Relaxed structures from a DFT study of Ga on P's site at the perfect screw dislocation in InP (F-43m)

They can include metastable forms and reference structures, such as a clean host or a free molecule. Learned potentials proposed many of the starting structures, and made any amorphous part.

The defect in the perfect supercell (GaIn288P287, charge -1, net moment 1 μB), relaxed in r2SCAN:
576
Lattice="21.7031 -20.4618 0 21.7031 20.4618 0 0 0 16.707" pbc="T T T"
P 21.708 -17.9 0.004
In 24.117 -17.048 0.002
P 16.883 -14.488 0.005
P 24.118 -14.49 0
In 19.293 -13.64 0.002
P 12.057 -11.082 0.003
P 19.293 -11.082 0.001
In 14.469 -10.232 0.002
In 21.704 -10.231 -0.001
P 14.468 -7.674 0.001
In 9.646 -6.82 0.002
In 16.88 -6.822 -0.001
P 9.647 -4.262 0.002
P 31.353 -4.236 0.005
In 4.827 -3.408 0.004
In 12.057 -3.41 0
P 4.826 -0.85 0.003
P 12.058 -0.853 -0.001
P 41.006 -0.849 0.009
P 33.735 -0.746 0.044
In 0.004 0.004 0.007
In 7.236 0.002 0.001
P 7.236 2.559 0
P 28.936 2.56 0.001
P 36.176 2.57 0.008
In 31.347 3.418 0.003
In 38.585 3.415 0.005
P 24.114 5.968 -0.001
P 31.346 5.977 0.003
In 26.526 6.822 0.001
In 33.76 6.821 0.004
P 26.526 9.38 0.002
In 21.701 10.233 0
In 28.936 10.235 0.003
P 21.705 12.79 0.003
P 28.937 12.792 0.003
In 16.874 13.638 0.006
In 24.113 13.644 0.004
P 24.123 16.201 0.007
In 19.348 17.053 0.035
P 38.674 -4.272 0.072
In 34.975 -6.793 2.04
In 20.496 -17.053 2.092
P 20.499 -14.494 2.091
P 27.736 -14.489 2.086
In 15.675 -13.64 2.093
In 22.91 -13.641 2.088
P 15.675 -11.081 2.091
P 22.911 -11.083 2.087
P 30.149 -11.076 2.08
In 10.851 -10.23 2.091
In 18.086 -10.232 2.089
In 25.323 -10.228 2.084
In 32.563 -10.216 2.073
P 10.852 -7.672 2.09
P 18.085 -7.674 2.088
P 25.325 -7.671 2.083
P 32.562 -7.661 2.07
In 13.263 -6.821 2.089
In 20.498 -6.823 2.086
In 27.741 -6.817 2.075
P 6.033 -4.26 2.093
P 13.262 -4.263 2.088
P 20.493 -4.266 2.085
P 27.718 -4.259 2.088
P 34.952 -4.235 2.072
In 8.443 -3.408 2.091
In 15.673 -3.411 2.086
In 22.904 -3.411 2.084
In 30.134 -3.408 2.079
In 37.374 -3.419 2.099
P 1.214 -0.85 2.096
P 8.442 -0.851 2.09
P 15.674 -0.854 2.086
P 22.907 -0.853 2.085
P 37.376 -0.854 2.093
P 30.136 -0.845 2.095
In 3.621 0.004 2.093
In 10.853 0.002 2.088
In 18.086 -0.003 2.084
In 25.321 0 2.085
In 39.785 -0.007 2.093
In 32.534 0.05 2.125
P 3.622 2.562 2.091
P 10.853 2.558 2.087
P 18.087 2.554 2.084
P 25.32 2.558 2.087
P 32.542 2.603 2.111
P 39.789 2.556 2.093
In 6.032 3.416 2.088
In 13.264 3.412 2.085
In 20.498 3.41 2.084
In 27.732 3.412 2.089
In 34.967 3.414 2.095
P 13.265 5.967 2.083
P 20.498 5.967 2.085
P 27.731 5.971 2.09
P 34.966 5.975 2.095
In 8.444 6.83 2.083
In 15.679 6.815 2.085
In 22.909 6.822 2.087
In 30.141 6.826 2.091
P 15.682 9.367 2.085
P 22.909 9.379 2.088
P 30.142 9.384 2.091
In 18.089 10.229 2.09
In 25.319 10.233 2.09
P 18.093 12.781 2.093
P 25.322 12.791 2.092
In 20.5 13.639 2.095
In 27.731 13.645 2.092
P 20.538 16.196 2.123
In 22.935 17.053 2.108
P 14.465 12.8 4.145
P 21.704 -17.905 4.181
In 24.114 -17.051 4.178
P 16.879 -14.496 4.18
P 24.117 -14.493 4.177
In 19.29 -13.644 4.179
In 26.528 -13.638 4.175
P 12.056 -11.08 4.181
P 19.292 -11.085 4.177
P 26.53 -11.08 4.173
In 14.468 -10.231 4.179
In 21.704 -10.233 4.175
In 28.943 -10.224 4.169
P 14.468 -7.673 4.178
P 21.704 -7.675 4.174
P 28.942 -7.668 4.167
In 9.647 -6.819 4.179
In 16.879 -6.823 4.176
In 24.117 -6.821 4.17
In 31.358 -6.812 4.16
P 9.649 -4.261 4.178
P 16.875 -4.265 4.174
P 24.105 -4.263 4.173
P 31.348 -4.255 4.167
P 38.584 -4.262 4.196
In 4.834 -3.407 4.186
In 12.059 -3.409 4.177
In 19.286 -3.414 4.171
In 26.517 -3.41 4.173
In 33.769 -3.409 4.169
P 12.059 -0.852 4.176
P 19.291 -0.858 4.171
P 26.519 -0.851 4.177
P 40.994 -0.854 4.185
P 4.827 -0.849 4.181
P 33.754 -0.846 4.187
In 7.237 0.004 4.179
In 14.47 0 4.174
In 21.702 -0.001 4.172
In 28.931 0.003 4.179
In 36.17 -0.005 4.181
P 7.237 2.562 4.177
P 14.47 2.556 4.173
P 21.703 2.556 4.172
P 28.932 2.564 4.182
P 36.169 2.557 4.184
In 9.649 3.416 4.175
In 16.883 3.406 4.173
In 24.114 3.411 4.173
In 31.338 3.434 4.196
In 38.581 3.405 4.181
P 9.649 5.973 4.172
P 16.885 5.961 4.173
P 24.115 5.969 4.175
P 31.342 5.989 4.188
In 12.061 6.829 4.17
In 19.295 6.818 4.175
In 26.526 6.823 4.177
In 33.76 6.823 4.183
P 12.06 9.385 4.166
P 19.297 9.373 4.178
P 26.527 9.381 4.178
In 14.473 10.243 4.161
In 21.706 10.23 4.179
In 28.936 10.236 4.179
P 21.709 12.786 4.183
P 28.939 12.793 4.179
In 16.88 13.643 4.174
In 24.117 13.641 4.182
P 24.132 16.199 4.196
In 19.291 17.048 4.188
In 21.701 20.459 4.182
In 34.972 -6.818 6.244
In 20.494 -17.056 6.269
P 20.497 -14.497 6.267
P 27.734 -14.492 6.263
In 15.673 -13.646 6.269
In 22.908 -13.643 6.265
P 15.673 -11.087 6.267
P 22.91 -11.085 6.263
P 30.146 -11.08 6.259
In 10.851 -10.23 6.27
In 18.084 -10.235 6.265
In 25.322 -10.23 6.261
P 10.852 -7.672 6.268
P 18.084 -7.677 6.264
P 25.321 -7.673 6.26
P 32.556 -7.667 6.254
In 13.263 -6.821 6.267
In 20.495 -6.825 6.261
In 27.735 -6.818 6.256
P 6.039 -4.261 6.272
P 13.263 -4.264 6.265
P 20.486 -4.267 6.26
P 27.726 -4.26 6.258
P 34.963 -4.261 6.265
In 8.447 -3.407 6.268
In 15.673 -3.413 6.264
In 22.894 -3.412 6.256
In 30.143 -3.41 6.254
In 37.377 -3.417 6.286
P 1.206 -0.853 6.272
P 15.675 -0.856 6.262
P 22.903 -0.854 6.261
P 37.372 -0.856 6.276
P 8.444 -0.85 6.266
P 30.138 -0.85 6.265
In 3.616 0.001 6.269
In 10.854 0.003 6.264
In 18.088 -0.008 6.26
In 25.314 0.003 6.262
In 32.554 -0.001 6.276
In 39.783 -0.007 6.274
P 18.091 2.547 6.258
P 3.618 2.559 6.267
P 10.854 2.56 6.263
P 25.315 2.561 6.264
P 32.549 2.562 6.272
P 39.786 2.554 6.271
In 6.029 3.413 6.265
In 13.266 3.414 6.261
In 20.5 3.407 6.262
In 27.726 3.415 6.267
In 34.964 3.405 6.274
P 13.265 5.97 6.258
P 20.502 5.963 6.262
P 27.728 5.974 6.268
P 34.964 5.966 6.271
In 8.443 6.826 6.261
In 15.677 6.824 6.255
In 22.911 6.819 6.264
In 30.137 6.834 6.274
P 15.676 9.38 6.25
P 22.914 9.376 6.266
P 30.14 9.39 6.271
In 10.856 10.239 6.256
In 18.087 10.233 6.262
In 25.323 10.231 6.268
P 18.087 12.789 6.265
P 25.326 12.788 6.269
In 20.497 13.641 6.268
In 27.734 13.644 6.269
P 20.497 16.199 6.279
In 22.907 17.051 6.274
In 28.94 -10.228 8.349
P 21.699 -7.678 8.35
P 28.937 -7.671 8.346
In 24.111 -6.824 8.347
In 31.353 -6.818 8.349
P 24.093 -4.266 8.342
P 31.34 -4.26 8.344
In 26.5 -3.41 8.334
P 26.518 -0.851 8.348
P 14.47 2.554 8.348
In 16.885 3.399 8.343
P 9.648 5.97 8.349
P 16.889 5.952 8.334
In 12.061 6.825 8.348
In 19.295 6.819 8.348
P 12.059 9.38 8.345
P 19.297 9.374 8.348
In 14.473 10.233 8.341
P 14.468 12.787 8.333
P 21.701 -17.907 8.358
In 24.111 -17.053 8.355
P 16.877 -14.5 8.358
P 24.114 -14.495 8.354
In 19.288 -13.647 8.355
In 26.526 -13.64 8.351
P 12.056 -11.085 8.357
P 19.289 -11.088 8.354
P 26.527 -11.083 8.35
In 14.468 -10.234 8.356
In 21.701 -10.235 8.351
P 14.468 -7.676 8.355
In 9.647 -6.819 8.357
In 16.879 -6.824 8.353
P 9.65 -4.262 8.357
P 16.877 -4.266 8.352
P 38.572 -4.263 8.384
In 4.827 -3.408 8.356
In 12.059 -3.41 8.354
In 19.288 -3.414 8.351
In 33.762 -3.419 8.36
P 4.825 -0.851 8.356
P 12.059 -0.853 8.352
P 19.29 -0.858 8.351
P 33.753 -0.855 8.364
P 40.99 -0.857 8.364
In 7.235 0.002 8.354
In 14.47 -0.002 8.35
In 21.701 -0.002 8.351
In 28.932 0.004 8.351
In 36.167 -0.012 8.37
P 7.236 2.559 8.352
P 21.702 2.555 8.352
P 28.932 2.563 8.353
P 36.167 2.551 8.363
In 9.647 3.414 8.351
In 24.113 3.41 8.354
In 31.344 3.417 8.357
In 38.578 3.401 8.361
P 24.114 5.968 8.355
P 31.344 5.976 8.357
In 26.524 6.822 8.357
In 33.759 6.817 8.36
P 26.526 9.38 8.358
In 21.706 10.23 8.352
In 28.935 10.238 8.359
P 21.71 12.786 8.353
P 28.938 12.794 8.359
In 16.879 13.641 8.355
In 24.117 13.641 8.356
P 24.123 16.199 8.357
In 19.282 17.045 8.368
In 21.696 20.457 8.36
In 20.49 -17.059 10.447
P 20.494 -14.499 10.444
P 27.733 -14.494 10.439
In 15.672 -13.647 10.446
In 22.905 -13.646 10.442
P 15.673 -11.087 10.444
P 22.905 -11.088 10.44
P 30.145 -11.083 10.437
In 10.851 -10.231 10.445
In 18.084 -10.235 10.442
In 25.317 -10.234 10.438
P 10.852 -7.673 10.445
P 18.084 -7.677 10.441
P 25.313 -7.677 10.436
P 32.555 -7.671 10.436
In 13.263 -6.822 10.443
In 20.496 -6.825 10.439
In 27.727 -6.824 10.435
In 34.973 -6.815 10.43
P 6.032 -4.26 10.445
P 13.263 -4.264 10.443
P 20.492 -4.267 10.439
P 27.685 -4.267 10.419
In 8.442 -3.409 10.444
In 15.674 -3.412 10.441
In 22.904 -3.413 10.438
In 30.089 -3.409 10.405
P 1.208 -0.852 10.447
P 8.441 -0.852 10.442
P 15.674 -0.855 10.44
P 22.906 -0.855 10.439
P 30.133 -0.849 10.435
In 3.616 0.001 10.444
In 10.852 0 10.441
In 18.086 -0.003 10.439
In 25.319 -0.002 10.44
P 39.784 2.55 10.45
P 3.618 2.558 10.443
P 10.852 2.556 10.439
P 18.087 2.553 10.437
P 25.319 2.557 10.441
P 32.546 2.568 10.442
In 6.029 3.412 10.441
In 13.264 3.407 10.437
In 20.497 3.409 10.439
In 27.731 3.41 10.444
P 13.265 5.961 10.434
P 20.497 5.966 10.439
P 27.73 5.969 10.444
P 34.965 5.962 10.448
In 8.442 6.824 10.438
In 15.684 6.795 10.422
In 22.908 6.822 10.442
In 30.14 6.825 10.445
P 15.692 9.341 10.406
P 22.909 9.379 10.443
P 30.141 9.383 10.445
In 10.857 10.236 10.437
In 18.09 10.23 10.435
In 25.319 10.233 10.445
P 18.096 12.785 10.437
P 25.321 12.79 10.446
In 20.501 13.64 10.44
In 27.73 13.645 10.446
P 20.512 16.197 10.444
In 22.916 17.051 10.444
P 34.936 -4.26 10.457
In 37.356 -3.428 10.49
P 37.369 -0.864 10.46
In 32.55 0.006 10.452
In 39.778 -0.013 10.457
In 34.965 3.399 10.456
P 21.704 -17.906 12.534
In 24.113 -17.054 12.531
P 16.877 -14.501 12.534
P 24.113 -14.496 12.53
In 19.288 -13.647 12.532
In 26.524 -13.644 12.528
P 12.057 -11.083 12.533
P 19.29 -11.087 12.531
P 26.521 -11.088 12.526
In 14.468 -10.233 12.532
In 21.702 -10.234 12.529
In 28.933 -10.234 12.525
P 14.468 -7.674 12.531
P 21.701 -7.676 12.528
P 28.927 -7.682 12.522
In 9.646 -6.82 12.533
In 16.88 -6.823 12.53
In 24.114 -6.823 12.526
In 31.345 -6.828 12.533
P 9.647 -4.262 12.532
P 16.878 -4.265 12.529
P 24.105 -4.265 12.526
P 31.241 -4.275 12.487
In 4.825 -3.409 12.534
In 12.058 -3.41 12.53
In 19.29 -3.413 12.528
In 26.519 -3.412 12.527
P 4.824 -0.851 12.533
P 12.058 -0.853 12.529
P 19.291 -0.856 12.527
P 26.523 -0.853 12.528
P 33.737 -0.867 12.526
P 40.997 -0.857 12.542
In 7.234 0 12.531
In 14.469 -0.001 12.528
In 21.703 -0.002 12.528
In 28.939 -0.004 12.532
P 36.167 2.536 12.541
P 7.234 2.557 12.53
P 14.469 2.555 12.526
P 21.703 2.556 12.528
P 28.936 2.558 12.531
In 9.646 3.409 12.527
In 16.882 3.406 12.526
In 24.115 3.41 12.53
In 31.346 3.418 12.533
In 38.574 3.399 12.539
P 9.644 5.963 12.526
P 16.882 5.96 12.523
P 24.114 5.968 12.53
P 31.345 5.977 12.533
In 12.057 6.816 12.523
In 19.291 6.821 12.527
In 26.525 6.822 12.532
In 33.76 6.82 12.534
P 12.059 9.367 12.521
P 19.292 9.376 12.528
P 26.525 9.38 12.533
In 14.487 10.177 12.495
In 21.701 10.233 12.531
In 28.935 10.234 12.534
P 14.508 12.706 12.457
P 21.703 12.79 12.534
P 28.937 12.792 12.534
In 16.882 13.648 12.523
In 24.112 13.642 12.534
P 24.121 16.2 12.534
In 19.295 17.042 12.532
In 21.699 20.458 12.536
P 38.599 -4.259 12.565
In 33.649 -3.459 12.564
In 36.158 -0.038 12.562
In 35.019 -6.829 14.507
In 20.502 -17.047 14.622
P 20.501 -14.489 14.621
P 27.728 -14.498 14.617
In 15.674 -13.643 14.622
In 22.911 -13.639 14.618
P 15.674 -11.084 14.62
P 22.91 -11.082 14.617
P 30.136 -11.095 14.611
In 10.851 -10.23 14.621
In 18.086 -10.233 14.619
In 25.322 -10.229 14.615
In 32.548 -10.233 14.607
P 10.851 -7.672 14.621
P 18.085 -7.675 14.618
P 25.32 -7.673 14.615
P 32.574 -7.692 14.598
In 13.263 -6.821 14.62
In 20.497 -6.823 14.616
In 27.735 -6.819 14.613
P 6.032 -4.261 14.622
P 13.263 -4.264 14.619
P 20.493 -4.266 14.616
P 27.716 -4.262 14.617
Ga 34.974 -4.269 14.619
In 8.442 -3.409 14.62
In 15.674 -3.412 14.617
In 22.904 -3.412 14.615
In 30.136 -3.417 14.623
P 1.208 -0.852 14.624
P 8.441 -0.852 14.62
P 15.674 -0.855 14.616
P 22.908 -0.854 14.616
P 30.143 -0.853 14.618
P 37.401 -0.866 14.639
In 3.616 0 14.622
In 10.852 0.001 14.618
In 18.087 -0.003 14.615
In 25.322 -0.002 14.617
In 32.558 0.009 14.615
In 39.788 0.007 14.629
P 3.617 2.557 14.62
P 10.852 2.557 14.616
P 18.087 2.553 14.615
P 25.32 2.557 14.617
P 32.548 2.572 14.62
P 39.798 2.568 14.626
In 6.027 3.408 14.618
In 13.264 3.41 14.615
In 20.498 3.41 14.616
In 27.733 3.41 14.619
In 34.966 3.407 14.624
P 13.264 5.965 14.613
P 20.497 5.967 14.616
P 27.731 5.969 14.62
P 34.965 5.969 14.622
In 8.437 6.815 14.615
In 15.678 6.815 14.614
In 22.908 6.822 14.618
In 30.141 6.826 14.622
P 15.677 9.366 14.611
P 22.908 9.379 14.619
P 30.142 9.384 14.622
In 18.082 10.235 14.615
In 25.318 10.233 14.621
P 18.085 12.789 14.618
P 25.321 12.79 14.622
In 20.492 13.643 14.623
In 27.73 13.644 14.622
P 20.51 16.201 14.626
In 22.915 17.051 14.623
In 37.403 -3.459 14.727
In 26.53 -13.635 16.705
P 26.531 -11.078 16.703
In 28.945 -10.218 16.698
P 21.703 -7.674 16.705
P 28.957 -7.661 16.696
In 24.116 -6.821 16.703
In 31.38 -6.795 16.675
P 16.878 -4.265 16.705
P 24.106 -4.263 16.704
In 19.29 -3.413 16.704
In 26.518 -3.411 16.704
In 33.768 -3.289 16.669
P 19.292 -0.856 16.704
P 26.526 -0.852 16.705
In 14.469 0 16.705
In 21.703 -0.001 16.703
In 28.942 0 16.705
In 36.177 0.006 16.704
P 14.47 2.556 16.704
P 21.703 2.557 16.704
In 9.648 3.412 16.705
In 16.882 3.407 16.703
In 24.115 3.41 16.705
P 9.648 5.968 16.703
P 16.883 5.961 16.703
In 12.06 6.825 16.701
In 19.292 6.822 16.704
P 12.062 9.378 16.695
P 19.291 9.378 16.704
In 14.478 10.232 16.704
P 14.47 12.774 16.671
